Relaxed structures: GaGeTe on Mo0.25W0.75S2

In the stack, the two sheets are strained by up to about 3% to share a cell.

The stack (Ga18Ge18Mo4S32Te18W12), relaxed in r2SCAN+rVV10:
102
Lattice="12.4256 0 0 -6.2128 10.7609 0 0 0 28.9173" pbc="T T F"
S 0.002 1.802 6.966
S 3.11 1.796 6.985
S 6.211 1.796 6.987
S 9.315 1.799 6.974
S -1.553 4.488 6.981
S 1.553 4.486 6.983
S 4.661 4.481 6.987
S 7.765 4.483 6.986
S -3.102 7.173 6.981
S -0.002 7.173 6.986
S 3.102 7.17 6.975
S 6.216 7.168 6.975
S -4.651 9.862 6.966
S -1.552 9.863 6.983
S 1.548 9.862 6.975
S 4.656 9.862 6.958
Mo 0 0 8.537
W 3.107 10.756 8.55
Mo 6.213 0 8.569
W -1.548 2.692 8.557
W 1.548 2.692 8.564
W 4.664 2.693 8.576
W 7.763 2.692 8.57
Mo -3.106 5.381 8.57
W 0 5.375 8.572
Mo 3.106 5.381 8.569
W 6.213 5.377 8.571
W -4.656 8.074 8.558
W -1.558 8.073 8.572
W 1.559 8.074 8.565
W 4.656 8.074 8.55
W -3.107 10.756 8.564
S -0.004 1.78 10.133
S 9.327 1.785 10.141
S 3.114 7.183 10.146
S 6.21 7.185 10.141
S -4.673 9.867 10.133
S 1.564 9.866 10.146
S 4.666 9.868 10.119
S 3.1 1.79 10.154
S 6.216 1.791 10.161
S -1.553 4.476 10.154
S 1.552 4.48 10.157
S 4.659 4.487 10.161
S 7.767 4.484 10.159
S -3.113 7.178 10.154
S 0.003 7.176 10.157
S -1.556 9.865 10.157
Te 0.312 2.571 13.785
Te 4.456 2.565 13.774
Te 8.588 2.567 13.78
Te -1.76 6.147 13.772
Te 2.379 6.145 13.776
Te 6.524 6.139 13.78
Te -3.824 9.732 13.787
Te 0.308 9.735 13.777
Te 4.446 9.732 13.795
Ga 0.308 0.172 15
Ga 4.458 0.172 15
Ga 8.588 0.176 15.004
Ga -1.765 3.761 15.005
Ga 2.384 3.762 15.003
Ga 6.524 3.756 15.009
Ga -3.83 7.333 15.002
Ga 0.308 7.341 15.001
Ga 4.451 7.336 15.002
Ge 0.311 0.171 17.44
Ge 4.452 0.172 17.439
Ge 8.592 0.172 17.442
Ge -1.762 3.757 17.442
Ge 2.382 3.756 17.441
Ge 6.523 3.757 17.443
Ge -3.832 7.343 17.441
Ge 0.309 7.344 17.44
Ge 4.453 7.342 17.44
Ge 2.381 1.365 18.218
Ge 6.522 1.366 18.22
Ge 10.665 1.366 18.219
Ge 0.31 4.952 18.219
Ge 4.453 4.951 18.221
Ge 8.593 4.952 18.222
Ge -1.762 8.541 18.217
Ge 2.381 8.54 18.219
Ge 6.523 8.54 18.217
Ga 2.381 1.365 20.654
Ga 6.517 1.363 20.658
Ga 10.669 1.362 20.659
Ga 0.314 4.952 20.658
Ga 4.449 4.951 20.658
Ga 8.593 4.955 20.662
Ga -1.762 8.543 20.656
Ga 2.38 8.539 20.659
Ga 6.524 8.543 20.656
Te 0.312 2.561 21.878
Te 4.45 2.56 21.879
Te 8.593 2.559 21.876
Te 2.381 6.149 21.88
Te -1.759 6.15 21.878
Te 6.52 6.151 21.878
Te -3.832 9.736 21.878
Te 0.309 9.734 21.879
Te 4.452 9.734 21.879
